Relaxed structures from a DFT study of these cases:
- tetrakis(dimethylamido)molybdenum adsorbed on Si(100)-(2×1), with one H on each dimer atom
- the reaction Si-H* + Mo(NMe2)4 → Si-Mo(NMe2)3* + HNMe2 (Mo(NMe2)4 = tetrakis(dimethylamido)molybdenum) on Si(100)-(2×1), with one H on each dimer atom
- the reaction Si-H* + Mo(NMe2)4 → Si-NMe2* + MoH(NMe2)3 (Mo(NMe2)4 = tetrakis(dimethylamido)molybdenum) on Si(100)-(2×1), with one H on each dimer atom
- the reaction Mo(NMe2)4 → Mo(NMe2)3* + NMe2* (opening one of the surface's Si-Si bonds; Mo(NMe2)4 = tetrakis(dimethylamido)molybdenum) on Si(100)-(2×1), with one H on each dimer atom

They can include metastable forms and reference structures, such as a clean host or a free molecule. Learned potentials proposed many of the starting structures, and made any amorphous part.

A slab (C8H48MoN4Si56), relaxed in r2SCAN+rVV10 with the first 32 atoms held:
117
Lattice="10.8715 0 0 0 10.8715 0 0 0 32.5" pbc="T T F"
H 0.806 0.806 6.006
H 6.239 0.804 6
H 1.912 1.912 6.006
H 7.35 1.914 6
H 3.524 3.524 6.006
H 8.957 3.522 6
H 4.63 4.63 6.006
H 10.068 4.632 6
H 0.804 6.239 6
H 6.242 6.242 6.006
H 7.348 7.348 6.006
H 1.914 7.35 6
H 3.522 8.957 6
H 8.959 8.959 6.006
H 4.632 10.068 6
H 10.066 10.066 6.006
Si 0 0 6.928
Si 5.436 0 6.928
Si 2.718 2.718 6.928
Si 8.154 2.718 6.928
Si 0 5.436 6.928
Si 5.436 5.436 6.928
Si 2.718 8.154 6.928
Si 8.154 8.154 6.928
Si 4.077 1.359 8.287
Si 9.513 1.359 8.287
Si 1.359 4.077 8.287
Si 6.795 4.077 8.287
Si 4.077 6.795 8.287
Si 9.513 6.795 8.287
Si 1.359 9.513 8.287
Si 6.795 9.513 8.287
Si 8.132 0.023 9.643
Si 5.459 2.695 9.644
Si 10.846 2.744 9.641
Si 8.178 5.411 9.642
Si 2.695 5.458 9.643
Si 0.023 8.131 9.644
Si 5.415 8.175 9.641
Si 2.739 10.851 9.642
Si 1.355 1.363 10.913
Si 4.077 4.077 10.918
Si 6.798 6.792 10.916
Si 9.513 9.513 10.918
Si 6.798 1.361 11.083
Si 9.512 4.077 11.085
Si 1.357 6.791 11.083
Si 4.078 9.512 11.076
Si 10.868 0.007 12.226
Si 2.712 2.721 12.226
Si 5.441 5.434 12.229
Si 8.156 8.149 12.228
Si 8.155 2.72 12.488
Si 10.869 5.434 12.487
Si 2.721 8.153 12.473
Si 5.437 10.869 12.472
Si 9.589 1.285 13.73
Si 3.998 1.432 13.704
Si 1.433 4 13.729
Si 6.718 4.153 13.731
Si 4.157 6.721 13.713
Si 9.437 6.871 13.729
Si 6.869 9.433 13.713
Si 1.287 9.591 13.704
Si 2.22 0.498 14.926
Si 0.521 2.197 14.937
Si 4.914 3.22 14.921
Si 3.235 4.93 14.924
Si 7.64 5.95 14.942
Si 5.94 7.651 14.937
Si 10.371 8.675 14.921
Si 8.661 10.353 14.924
H 2.602 0.116 16.321
H 0.164 2.554 16.344
H 5.231 2.834 16.326
H 2.91 5.303 16.332
H 8.015 5.577 16.342
H 5.561 8.031 16.332
H 10.757 8.355 16.326
H 8.288 10.677 16.332
H 7.725 3.138 16.44
H 10.459 5.869 16.45
H 8.964 2.069 17.126
H 0.646 4.619 17.133
C 7.994 2.526 17.315
C 0.191 5.59 17.327
H 7.244 1.727 17.392
H 0.993 6.335 17.417
H 6.405 4.566 18.019
H 9.025 7.182 18.029
H 0.278 0.65 18.165
H 2.055 2.433 18.165
N 8.035 3.308 18.536
N 10.272 5.541 18.542
C 6.747 3.913 18.835
C 9.669 6.829 18.847
H 5.978 3.141 18.978
H 10.444 7.592 19.004
H 9.688 0.931 19.131
C 10.763 1.115 19.085
N 0.161 2.543 19.087
C 1.59 2.814 19.086
H 1.772 3.888 19.139
Mo 9.678 3.897 19.365
H 6.813 4.506 19.75
H 9.068 6.758 19.756
H 0.369 0.607 19.935
H 2.097 2.331 19.933
N 9.36 4.204 21.254
H 7.893 2.718 21.425
H 0.001 5.644 21.439
C 8.501 3.359 22.065
C 10.214 5.048 22.073
H 9.078 2.721 22.749
H 7.823 3.968 22.679
H 9.611 5.738 22.681
H 10.835 4.46 22.763

A slab (C8H48MoN4Si56), relaxed in r2SCAN+rVV10 with the first 32 atoms held:
117
Lattice="10.8715 0 0 0 10.8715 0 0 0 32.5" pbc="T T F"
H 0.806 0.806 6.006
H 6.239 0.804 6
H 1.912 1.912 6.006
H 7.35 1.914 6
H 3.524 3.524 6.006
H 8.957 3.522 6
H 4.63 4.63 6.006
H 10.068 4.632 6
H 0.804 6.239 6
H 6.242 6.242 6.006
H 7.348 7.348 6.006
H 1.914 7.35 6
H 3.522 8.957 6
H 8.959 8.959 6.006
H 4.632 10.068 6
H 10.066 10.066 6.006
Si 0 0 6.928
Si 5.436 0 6.928
Si 2.718 2.718 6.928
Si 8.154 2.718 6.928
Si 0 5.436 6.928
Si 5.436 5.436 6.928
Si 2.718 8.154 6.928
Si 8.154 8.154 6.928
Si 4.077 1.359 8.287
Si 9.513 1.359 8.287
Si 1.359 4.077 8.287
Si 6.795 4.077 8.287
Si 4.077 6.795 8.287
Si 9.513 6.795 8.287
Si 1.359 9.513 8.287
Si 6.795 9.513 8.287
Si 8.131 0.025 9.642
Si 5.459 2.695 9.642
Si 10.847 2.741 9.643
Si 8.177 5.412 9.642
Si 2.697 5.459 9.643
Si 0.024 8.13 9.641
Si 5.413 8.175 9.643
Si 2.74 10.851 9.643
Si 1.356 1.359 10.918
Si 4.081 4.078 10.918
Si 6.796 6.792 10.917
Si 9.513 9.513 10.913
Si 6.796 1.362 11.083
Si 9.509 4.074 11.085
Si 1.359 6.794 11.08
Si 4.078 9.515 11.08
Si 2.715 2.724 12.224
Si 5.444 5.43 12.235
Si 8.152 8.157 12.222
Si -0.001 10.866 12.229
Si 5.438 0.004 12.478
Si 8.15 2.718 12.492
Si 10.869 5.435 12.477
Si 2.718 8.155 12.475
Si 9.588 1.274 13.722
Si 3.998 1.44 13.71
Si 1.433 4.004 13.72
Si 6.719 4.152 13.747
Si 4.157 6.723 13.709
Si 9.435 6.873 13.71
Si 6.873 9.439 13.717
Si 1.285 9.585 13.721
Si 2.217 0.506 14.927
Si 0.512 2.202 14.921
Si 4.904 3.23 14.939
Si 3.22 4.945 14.926
Si 7.647 5.962 14.936
Si 5.939 7.655 14.93
Si 10.369 8.651 14.934
Si 8.666 10.352 14.939
H 2.606 0.137 16.323
H 0.126 2.555 16.319
H 5.228 2.84 16.343
H 2.859 5.348 16.319
H 8.041 5.629 16.337
H 5.559 8.032 16.326
H 10.747 8.253 16.326
H 8.281 10.714 16.337
H 8.867 2.954 16.987
H 0.358 4.831 16.952
H 7.465 1.886 17.223
H 7.278 3.639 17.366
H 2.182 3.11 17.475
C 7.958 2.804 17.574
H 0.361 0.656 17.668
C 0.147 4.823 18.032
H 10.147 10.169 18.033
H 9.962 5.058 18.17
C 0.074 10.808 18.437
C 1.865 3.203 18.525
H 0.749 5.622 18.487
N 0.451 3.524 18.608
H 0.941 10.163 18.638
H 2.066 2.251 19.021
N 8.272 2.745 18.992
H 2.491 3.982 18.984
H 6.548 1.608 19.482
N 10.526 0.632 19.644
Mo 10.066 2.512 19.675
H 6.373 3.359 19.671
C 7.076 2.522 19.788
H 9.302 9.907 20.323
C 10.107 10.569 20.675
H 7.335 2.438 20.845
H 0.074 9.928 20.982
H 8.683 4.63 21.229
N 10.131 3.139 21.509
H 9.752 0.238 21.554
C 9.439 4.335 21.959
H 0.829 1.865 22.069
H 10.129 5.178 22.103
C 0.306 2.748 22.439
H 1.043 3.551 22.588
H 8.936 4.157 22.92
H 10.754 2.507 23.424

A slab (C8H48MoN4Si56), relaxed in r2SCAN+rVV10 with the first 32 atoms held:
117
Lattice="10.8715 0 0 0 10.8715 0 0 0 32.5" pbc="T T F"
H 0.806 0.806 6.006
H 6.239 0.804 6
H 1.912 1.912 6.006
H 7.35 1.914 6
H 3.524 3.524 6.006
H 8.957 3.522 6
H 4.63 4.63 6.006
H 10.068 4.632 6
H 0.804 6.239 6
H 6.242 6.242 6.006
H 7.348 7.348 6.006
H 1.914 7.35 6
H 3.522 8.957 6
H 8.959 8.959 6.006
H 4.632 10.068 6
H 10.066 10.066 6.006
Si 0 0 6.928
Si 5.436 0 6.928
Si 2.718 2.718 6.928
Si 8.154 2.718 6.928
Si 0 5.436 6.928
Si 5.436 5.436 6.928
Si 2.718 8.154 6.928
Si 8.154 8.154 6.928
Si 4.077 1.359 8.287
Si 9.513 1.359 8.287
Si 1.359 4.077 8.287
Si 6.795 4.077 8.287
Si 4.077 6.795 8.287
Si 9.513 6.795 8.287
Si 1.359 9.513 8.287
Si 6.795 9.513 8.287
Si 8.132 0.024 9.642
Si 5.46 2.694 9.644
Si 10.847 2.742 9.644
Si 8.177 5.413 9.643
Si 2.695 5.458 9.642
Si 0.024 8.13 9.644
Si 5.414 8.176 9.643
Si 2.739 10.851 9.643
Si 1.357 1.361 10.919
Si 4.076 4.076 10.917
Si 6.797 6.793 10.918
Si 9.514 9.515 10.917
Si 6.799 1.359 11.083
Si 9.512 4.078 11.085
Si 1.359 6.791 11.082
Si 4.076 9.514 11.08
Si 10.87 0.002 12.232
Si 2.716 2.72 12.232
Si 5.439 5.431 12.23
Si 8.158 8.152 12.229
Si 5.438 0 12.477
Si 8.154 2.72 12.487
Si 10.87 5.436 12.486
Si 2.718 8.151 12.476
Si 9.589 1.285 13.731
Si 4.006 1.436 13.716
Si 1.433 4.001 13.73
Si 6.724 4.159 13.727
Si 4.158 6.722 13.713
Si 9.431 6.866 13.725
Si 6.867 9.432 13.715
Si 1.283 9.584 13.716
Si 2.226 0.493 14.928
Si 0.528 2.19 14.936
Si 4.919 3.235 14.929
Si 3.228 4.937 14.93
Si 7.648 5.943 14.945
Si 5.948 7.641 14.933
Si 10.355 8.669 14.93
Si 8.653 10.362 14.931
H 2.6 0.119 16.327
H 0.185 2.535 16.347
H 5.245 2.869 16.341
H 2.878 5.312 16.334
H 8.031 5.568 16.345
H 5.547 8.037 16.316
H 10.721 8.339 16.34
H 8.278 10.712 16.335
H 8.733 3.333 16.656
H 10.313 4.866 16.674
H 7.326 2.266 16.822
H 0.504 6.271 16.868
C 8.149 2.75 17.366
C 0.004 5.451 17.4
H 8.788 1.948 17.765
H 0.793 4.812 17.824
H 6.594 8.667 18.319
N 7.646 3.6 18.421
N 9.994 5.959 18.425
H 4.921 7 18.375
H 8.299 8.241 18.493
H 5.343 5.305 18.63
N 6.97 6.625 18.61
H 5.822 2.577 18.721
H 0.111 7.801 18.74
C 5.589 6.326 18.928
C 7.295 8.014 18.857
Mo 8.334 5.263 19.099
C 6.705 2.9 19.286
C 10.659 6.915 19.302
H 7.165 2.01 19.739
H 0.671 6.47 19.781
H 7.239 8.289 19.926
H 10.211 3.25 19.99
H 5.357 6.444 20.002
H 6.363 3.549 20.097
H 9.984 7.254 20.093
N 8.919 4.657 20.861
C 9.914 3.607 20.98
H 9.528 2.747 21.545
H 10.817 3.961 21.495
H 7.743 5.955 21.989
C 8.487 5.169 22.137
H 9.326 5.591 22.711
H 8.035 4.381 22.759

A slab (C8H48MoN4Si56), relaxed in r2SCAN+rVV10 with the first 32 atoms held:
117
Lattice="10.8715 0 0 0 10.8715 0 0 0 32.5" pbc="T T F"
H 0.806 0.806 6.006
H 6.239 0.804 6
H 1.912 1.912 6.006
H 7.35 1.914 6
H 3.524 3.524 6.006
H 8.957 3.522 6
H 4.63 4.63 6.006
H 10.068 4.632 6
H 0.804 6.239 6
H 6.242 6.242 6.006
H 7.348 7.348 6.006
H 1.914 7.35 6
H 3.522 8.957 6
H 8.959 8.959 6.006
H 4.632 10.068 6
H 10.066 10.066 6.006
Si 0 0 6.928
Si 5.436 0 6.928
Si 2.718 2.718 6.928
Si 8.154 2.718 6.928
Si 0 5.436 6.928
Si 5.436 5.436 6.928
Si 2.718 8.154 6.928
Si 8.154 8.154 6.928
Si 4.077 1.359 8.287
Si 9.513 1.359 8.287
Si 1.359 4.077 8.287
Si 6.795 4.077 8.287
Si 4.077 6.795 8.287
Si 9.513 6.795 8.287
Si 1.359 9.513 8.287
Si 6.795 9.513 8.287
Si 8.125 0.03 9.628
Si 5.456 2.699 9.646
Si 10.85 2.747 9.639
Si 2.705 5.451 9.645
Si 0.037 8.118 9.644
Si 5.408 8.172 9.643
Si 8.169 5.419 9.655
Si 2.737 10.852 9.65
Si 1.368 1.386 10.923
Si 4.08 4.077 10.938
Si 6.758 6.779 10.938
Si 9.51 9.515 10.877
Si 6.796 1.36 11.075
Si 9.533 4.091 11.082
Si 1.383 6.781 11.092
Si 4.065 9.494 11.082
Si 10.859 0.009 12.186
Si 8.141 8.17 12.184
Si 2.727 2.733 12.272
Si 5.408 5.421 12.302
Si 8.164 2.732 12.455
Si 0.049 5.416 12.506
Si 2.748 8.111 12.516
Si 5.422 10.863 12.455
Si 9.45 6.9 13.646
Si 9.588 1.297 13.678
Si 4.025 1.425 13.72
Si 6.74 4.121 13.739
Si 6.856 9.439 13.681
Si 1.264 9.586 13.657
Si 1.502 4.011 13.824
Si 4.126 6.647 13.861
Si 2.215 0.465 14.889
Si 0.511 2.17 14.92
Si 4.944 3.205 14.947
Si 7.708 5.947 14.879
Si 5.988 7.64 14.923
Si 10.297 8.733 14.866
Si 8.613 10.414 14.879
Si 3.163 4.926 15.341
H 2.154 7.94 15.536
H 0.141 6.017 15.601
H 0.112 2.472 16.332
H 5.377 2.688 16.288
H 8.2 5.607 16.25
H 5.707 8.033 16.344
H 10.601 8.417 16.292
H 8.256 10.773 16.288
H 2.568 10.864 16.266
C 0.635 5.755 16.542
N 2.072 6.047 16.479
C 2.373 7.475 16.503
H 2.783 3.96 16.635
H 0.485 4.687 16.714
H 3.434 7.63 16.712
H 5.799 5.129 16.751
H 2.887 2.056 17.282
H 0.15 6.325 17.339
H 1.777 7.985 17.261
C 6.06 5.079 17.805
H 6.667 4.179 17.975
H 6.679 5.954 18.042
Mo 2.994 5.023 18.121
C 2.571 2.006 18.32
H 1.647 1.414 18.367
N 4.862 5.086 18.607
H 3.345 1.464 18.883
N 2.359 3.336 18.863
H 4.103 7.586 19.228
H 2.595 8.521 19.245
N 2.367 6.407 19.363
H 0.473 7.348 19.473
H 0.455 5.581 19.644
C 3.099 7.632 19.649
C 1.016 6.485 19.884
C 5.193 4.987 20.025
H 5.731 4.054 20.234
C 2.001 3.236 20.271
H 5.843 5.821 20.325
H 1.045 2.706 20.384
H 4.296 5.017 20.643
H 1.904 4.218 20.73
H 3.179 7.771 20.736
H 2.755 2.668 20.834
H 1.03 6.604 20.976

A slab (C8H48MoN4Si56), relaxed in r2SCAN+rVV10 with the first 32 atoms held:
117
Lattice="10.8715 0 0 0 10.8715 0 0 0 32.5" pbc="T T F"
H 0.806 0.806 6.006
H 6.239 0.804 6
H 1.912 1.912 6.006
H 7.35 1.914 6
H 3.524 3.524 6.006
H 8.957 3.522 6
H 4.63 4.63 6.006
H 10.068 4.632 6
H 0.804 6.239 6
H 6.242 6.242 6.006
H 7.348 7.348 6.006
H 1.914 7.35 6
H 3.522 8.957 6
H 8.959 8.959 6.006
H 4.632 10.068 6
H 10.066 10.066 6.006
Si 0 0 6.928
Si 5.436 0 6.928
Si 2.718 2.718 6.928
Si 8.154 2.718 6.928
Si 0 5.436 6.928
Si 5.436 5.436 6.928
Si 2.718 8.154 6.928
Si 8.154 8.154 6.928
Si 4.077 1.359 8.287
Si 9.513 1.359 8.287
Si 1.359 4.077 8.287
Si 6.795 4.077 8.287
Si 4.077 6.795 8.287
Si 9.513 6.795 8.287
Si 1.359 9.513 8.287
Si 6.795 9.513 8.287
Si 8.127 0.027 9.632
Si 5.451 2.698 9.639
Si 10.85 2.741 9.648
Si 2.701 5.459 9.639
Si 0.036 8.117 9.635
Si 8.172 5.416 9.652
Si 5.411 8.176 9.65
Si 2.74 10.854 9.655
Si 1.373 1.382 10.938
Si 4.08 4.084 10.92
Si 6.776 6.784 10.937
Si 9.514 9.504 10.876
Si 6.778 1.353 11.067
Si 9.52 4.083 11.087
Si 1.376 6.79 11.085
Si 4.073 9.506 11.097
Si 8.157 8.165 12.203
Si 0 10.848 12.192
Si 2.722 2.768 12.266
Si 5.41 5.428 12.277
Si 5.431 0.002 12.489
Si 8.128 2.716 12.45
Si 0.048 5.415 12.486
Si 2.741 8.123 12.511
Si 9.549 1.252 13.636
Si 4.009 1.464 13.726
Si 6.716 4.133 13.74
Si 9.471 6.88 13.655
Si 6.874 9.427 13.714
Si 1.281 9.575 13.703
Si 1.51 4.068 13.813
Si 4.133 6.674 13.82
Si 0.441 2.209 14.808
Si 2.166 0.544 14.863
Si 7.721 5.932 14.877
Si 5.999 7.615 14.931
Si 10.35 8.667 14.914
Si 8.656 10.369 14.915
Si 4.948 3.209 15.013
Si 3.297 4.972 15.371
H 0.306 4.776 16.005
H 3.113 8.006 16.07
H 10.857 2.453 16.212
H 8.219 5.569 16.238
H 2.49 0.277 16.293
H 5.426 2.7 16.339
H 10.702 8.284 16.32
H 8.298 10.768 16.312
H 5.726 7.965 16.358
H 4.158 5.771 16.508
H 2.294 2.489 16.688
N 2.231 4.613 16.929
C 0.849 5.125 16.887
H 0.873 6.218 16.851
C 3.063 8.604 16.98
H 2.117 9.157 16.972
H 3.876 9.344 16.961
H 6.112 5.027 17.106
C 2.366 3.246 17.47
H 0.304 4.806 17.777
H 3.352 3.139 17.934
C 6.336 5.273 18.14
N 3.115 7.758 18.148
H 1.59 3.051 18.212
H 6.936 6.194 18.155
Mo 3.321 5.844 18.256
H 6.956 4.465 18.555
N 5.11 5.412 18.898
H 0.78 6.97 19.422
C 3.114 8.571 19.359
H 2.213 9.199 19.406
H 3.983 9.242 19.381
N 2.172 5.439 19.785
H 0.063 5.467 20.038
C 0.934 6.134 20.104
H 3.141 7.942 20.25
C 5.43 5.683 20.295
H 3.277 3.769 20.421
H 6.07 6.571 20.392
H 1.518 3.592 20.599
C 2.357 4.299 20.667
H 5.978 4.838 20.735
H 4.527 5.847 20.883
H 0.963 6.523 21.131
H 2.415 4.624 21.716

A slab (C8H48MoN4Si56, net moment 0.4 μB), relaxed in r2SCAN+rVV10 with the first 32 atoms held:
117
Lattice="10.8715 0 0 0 10.8715 0 0 0 32.5" pbc="T T F"
H 0.806 0.806 6.006
H 6.239 0.804 6
H 1.912 1.912 6.006
H 7.35 1.914 6
H 3.524 3.524 6.006
H 8.957 3.522 6
H 4.63 4.63 6.006
H 10.068 4.632 6
H 0.804 6.239 6
H 6.242 6.242 6.006
H 7.348 7.348 6.006
H 1.914 7.35 6
H 3.522 8.957 6
H 8.959 8.959 6.006
H 4.632 10.068 6
H 10.066 10.066 6.006
Si 0 0 6.928
Si 5.436 0 6.928
Si 2.718 2.718 6.928
Si 8.154 2.718 6.928
Si 0 5.436 6.928
Si 5.436 5.436 6.928
Si 2.718 8.154 6.928
Si 8.154 8.154 6.928
Si 4.077 1.359 8.287
Si 9.513 1.359 8.287
Si 1.359 4.077 8.287
Si 6.795 4.077 8.287
Si 4.077 6.795 8.287
Si 9.513 6.795 8.287
Si 1.359 9.513 8.287
Si 6.795 9.513 8.287
Si 8.132 0.023 9.642
Si 5.459 2.696 9.643
Si 10.846 2.743 9.641
Si 8.178 5.412 9.641
Si 2.696 5.458 9.642
Si 0.023 8.131 9.643
Si 5.415 8.175 9.641
Si 2.739 10.851 9.642
Si 1.355 1.363 10.913
Si 4.077 4.077 10.918
Si 6.798 6.792 10.915
Si 9.513 9.513 10.918
Si 6.798 1.361 11.082
Si 9.512 4.077 11.084
Si 1.357 6.792 11.082
Si 4.078 9.512 11.075
Si 10.869 0.006 12.224
Si 2.712 2.721 12.224
Si 5.44 5.434 12.227
Si 8.156 8.149 12.226
Si 8.155 2.72 12.486
Si 10.87 5.434 12.485
Si 2.721 8.153 12.471
Si 5.437 10.87 12.471
Si 9.589 1.284 13.727
Si 3.998 1.431 13.702
Si 1.434 4.001 13.727
Si 6.718 4.153 13.727
Si 4.157 6.721 13.712
Si 9.437 6.871 13.726
Si 6.869 9.432 13.71
Si 1.287 9.591 13.703
Si 2.22 0.498 14.923
Si 0.522 2.196 14.932
Si 4.914 3.22 14.917
Si 3.235 4.93 14.92
Si 7.64 5.951 14.937
Si 5.94 7.651 14.933
Si 10.37 8.675 14.917
Si 8.661 10.353 14.919
H 2.601 0.118 16.319
H 0.164 2.554 16.338
H 5.234 2.834 16.323
H 2.909 5.301 16.329
H 8.015 5.577 16.337
H 5.562 8.031 16.33
H 10.756 8.354 16.322
H 8.288 10.676 16.328
H 7.733 3.137 16.448
H 10.453 5.865 16.457
H 8.968 2.061 17.131
H 0.645 4.618 17.138
C 7.999 2.522 17.32
C 0.189 5.588 17.332
H 7.246 1.726 17.398
H 0.989 6.335 17.421
H 6.421 4.567 18.024
H 9.025 7.177 18.034
H 0.278 0.651 18.173
H 2.051 2.44 18.166
N 8.042 3.301 18.544
N 10.273 5.541 18.551
C 6.758 3.915 18.842
C 9.666 6.827 18.855
H 5.985 3.148 18.987
H 10.438 7.592 19.015
H 9.69 0.932 19.142
C 10.765 1.115 19.093
N 0.162 2.544 19.096
C 1.59 2.819 19.09
H 1.77 3.894 19.142
Mo 9.681 3.897 19.371
H 6.827 4.51 19.756
H 9.062 6.755 19.762
H 0.374 0.61 19.943
H 2.101 2.338 19.935
N 9.366 4.211 21.259
H 7.899 2.723 21.431
H 0.003 5.655 21.441
C 8.515 3.358 22.07
C 10.224 5.052 22.076
H 9.099 2.712 22.742
H 7.845 3.962 22.698
H 9.625 5.733 22.697
H 10.854 4.459 22.755

A slab (C2H29NSi56), relaxed in r2SCAN+rVV10 with the first 32 atoms held:
88
Lattice="10.8715 0 0 0 10.8715 0 0 0 32.5" pbc="T T F"
H 0.806 0.806 6.005
H 6.239 0.804 6
H 1.912 1.912 6.005
H 7.35 1.914 6
H 3.524 3.524 6.005
H 8.957 3.522 6
H 4.63 4.63 6.005
H 10.068 4.632 6
H 0.804 6.239 6
H 6.242 6.242 6.005
H 7.348 7.348 6.005
H 1.914 7.35 6
H 3.522 8.957 6
H 8.959 8.959 6.005
H 4.632 10.068 6
H 10.066 10.066 6.005
Si 0 0 6.928
Si 5.436 0 6.928
Si 2.718 2.718 6.928
Si 8.154 2.718 6.928
Si 0 5.436 6.928
Si 5.436 5.436 6.928
Si 2.718 8.154 6.928
Si 8.154 8.154 6.928
Si 4.077 1.359 8.287
Si 9.513 1.359 8.287
Si 1.359 4.077 8.287
Si 6.795 4.077 8.287
Si 4.077 6.795 8.287
Si 9.513 6.795 8.287
Si 1.359 9.513 8.287
Si 6.795 9.513 8.287
Si 8.13 0.023 9.644
Si 5.46 2.693 9.644
Si 10.848 2.74 9.642
Si 8.175 5.415 9.644
Si 2.695 5.458 9.643
Si 0.023 8.13 9.643
Si 5.414 8.178 9.643
Si 2.741 10.849 9.642
Si 1.358 1.359 10.917
Si 4.078 4.076 10.917
Si 6.799 6.801 10.921
Si 9.511 9.511 10.918
Si 6.793 1.357 11.087
Si 9.508 4.073 11.081
Si 1.359 6.794 11.082
Si 4.081 9.518 11.081
Si 2.718 2.717 12.233
Si 5.438 5.436 12.229
Si 8.153 8.163 12.245
Si 0 10.868 12.231
Si 8.153 2.714 12.488
Si 10.869 5.43 12.477
Si 2.725 8.156 12.474
Si 5.441 10.867 12.492
Si 9.59 1.275 13.727
Si 4.001 1.436 13.728
Si 1.429 3.998 13.72
Si 6.717 4.155 13.727
Si 4.156 6.723 13.715
Si 9.441 6.863 13.72
Si 6.888 9.455 13.75
Si 1.292 9.587 13.715
Si 2.209 0.506 14.943
Si 0.506 2.208 14.944
Si 4.911 3.244 14.938
Si 3.211 4.943 14.929
Si 7.647 5.946 14.943
Si 5.943 7.65 14.936
Si 10.392 8.637 14.933
Si 8.708 10.361 14.997
H 7.915 1.944 16.135
H 2.59 0.126 16.336
H 0.127 2.589 16.338
H 5.265 2.902 16.347
H 2.839 5.32 16.326
H 8.024 5.567 16.339
H 5.548 8.001 16.334
H 10.801 8.246 16.316
N 8.424 10.838 16.635
C 7.712 1.201 16.91
H 6.624 1.049 16.958
H 8.74 8.919 17.435
C 8.212 9.843 17.673
H 7.148 9.605 17.805
H 8.036 1.619 17.87
H 8.594 10.216 18.63

A molecule (C6H19MoN3), relaxed in r2SCAN+rVV10:
29
C6H19MoN3
H 0.446 2.04 -1.297
Mo 0.254 0.582 -0.414
C -1.765 -0.672 1.329
N -1.534 0.292 0.265
C -2.776 0.719 -0.347
H -0.815 -0.995 1.762
H -2.299 -1.564 0.97
H -2.37 -0.233 2.135
H -2.567 1.415 -1.16
H -3.354 -0.131 -0.742
H -3.417 1.235 0.382
C 2.68 0.547 1.333
N 1.31 0.971 1.13
C 0.809 1.787 2.227
H 2.768 -0.086 2.227
H 3.025 -0.023 0.47
H 3.346 1.409 1.472
H 0.844 1.229 3.172
H -0.222 2.082 2.035
H 1.411 2.695 2.353
C -0.222 -0.702 -2.77
N 0.635 -0.868 -1.609
C 1.182 -2.192 -1.45
H -0.75 0.265 -2.7
H -0.977 -1.495 -2.848
H 0.355 -0.665 -3.701
H 1.737 -2.249 -0.512
H 1.87 -2.436 -2.269
H 0.395 -2.96 -1.44

A slab (C8H48MoN4Si56), relaxed in r2SCAN+rVV10 with the first 32 atoms held:
117
Lattice="10.8715 0 0 0 10.8715 0 0 0 32.5" pbc="T T F"
H 0.806 0.806 6.005
H 6.239 0.804 6
H 1.912 1.912 6.005
H 7.35 1.914 6
H 3.524 3.524 6.005
H 8.957 3.522 6
H 4.63 4.63 6.005
H 10.068 4.632 6
H 0.804 6.239 6
H 6.242 6.242 6.005
H 7.348 7.348 6.005
H 1.914 7.35 6
H 3.522 8.957 6
H 8.959 8.959 6.005
H 4.632 10.068 6
H 10.066 10.066 6.005
Si 0 0 6.928
Si 5.436 0 6.928
Si 2.718 2.718 6.928
Si 8.154 2.718 6.928
Si 0 5.436 6.928
Si 5.436 5.436 6.928
Si 2.718 8.154 6.928
Si 8.154 8.154 6.928
Si 4.077 1.359 8.287
Si 9.513 1.359 8.287
Si 1.359 4.077 8.287
Si 6.795 4.077 8.287
Si 4.077 6.795 8.287
Si 9.513 6.795 8.287
Si 1.359 9.513 8.287
Si 6.795 9.513 8.287
Si 2.733 0 9.649
Si 8.127 0.026 9.638
Si 5.453 2.697 9.644
Si 10.868 2.735 9.645
Si 8.16 5.42 9.645
Si 2.693 5.459 9.647
Si 0.031 8.121 9.638
Si 5.421 8.156 9.642
Si 4.071 4.075 10.928
Si 9.517 9.51 10.892
Si 1.393 1.402 10.973
Si 9.521 4.082 11.042
Si 6.765 6.764 10.963
Si 4.071 9.502 11.036
Si 6.786 1.358 11.076
Si 1.363 6.793 11.091
Si 8.159 8.154 12.212
Si 0.007 10.867 12.206
Si 2.751 2.783 12.341
Si 5.381 5.401 12.308
Si 8.17 2.735 12.433
Si 5.413 10.84 12.439
Si 10.864 5.415 12.468
Si 2.745 8.161 12.462
Si 9.571 1.272 13.666
Si 4.023 1.387 13.743
Si 6.753 4.133 13.73
Si 9.453 6.877 13.693
Si 6.87 9.44 13.688
Si 1.288 9.582 13.694
Si 1.416 4.065 13.813
Si 4.094 6.711 13.773
Si 2.176 0.506 14.927
Si 0.458 2.198 14.902
Si 7.66 5.966 14.9
Si 5.943 7.65 14.892
Si 10.367 8.673 14.91
Si 8.661 10.362 14.905
H 6.752 1.425 15.043
Si 5.676 2.477 15.008
H 1.531 6.754 15.098
Si 2.542 5.625 15.224
H 2.495 0.134 16.34
H 10.864 2.477 16.296
H 8.029 5.626 16.301
H 5.646 8.043 16.302
H 10.737 8.34 16.32
H 8.309 10.728 16.312
H 10.692 5.217 16.518
N 5.276 2.804 16.674
H 5.704 4.855 16.8
H 4.802 0.778 16.992
H 3.77 9.056 17.122
H 1.706 3.52 17.158
H 2.111 8.434 17.18
C 5.893 3.93 17.351
H 9.795 6.48 17.371
C 5.297 1.607 17.504
H 6.983 3.821 17.471
C 10.468 5.625 17.505
H 2.62 2.149 17.736
C 3.037 8.532 17.748
H 6.32 1.285 17.754
Mo 2.636 5.579 17.753
C 2.09 3.04 18.085
H 9.919 4.866 18.082
N 3.538 7.222 18.132
N 0.812 6.041 18.172
H 5.448 4.036 18.345
H 4.761 1.794 18.441
H 5.527 7.874 18.409
H 2.845 9.153 18.634
H 1.215 2.752 18.682
N 2.954 3.978 18.762
C 4.75 7.297 18.925
H 5.138 6.295 19.12
H 10.765 7.597 19.26
C 0.507 6.702 19.434
H 1.425 7.009 19.94
H 4.551 7.789 19.888
H 10.816 6.045 20.111
C 3.2 3.739 20.16
H 3.793 2.827 20.31
H 3.759 4.575 20.587
H 2.264 3.619 20.723
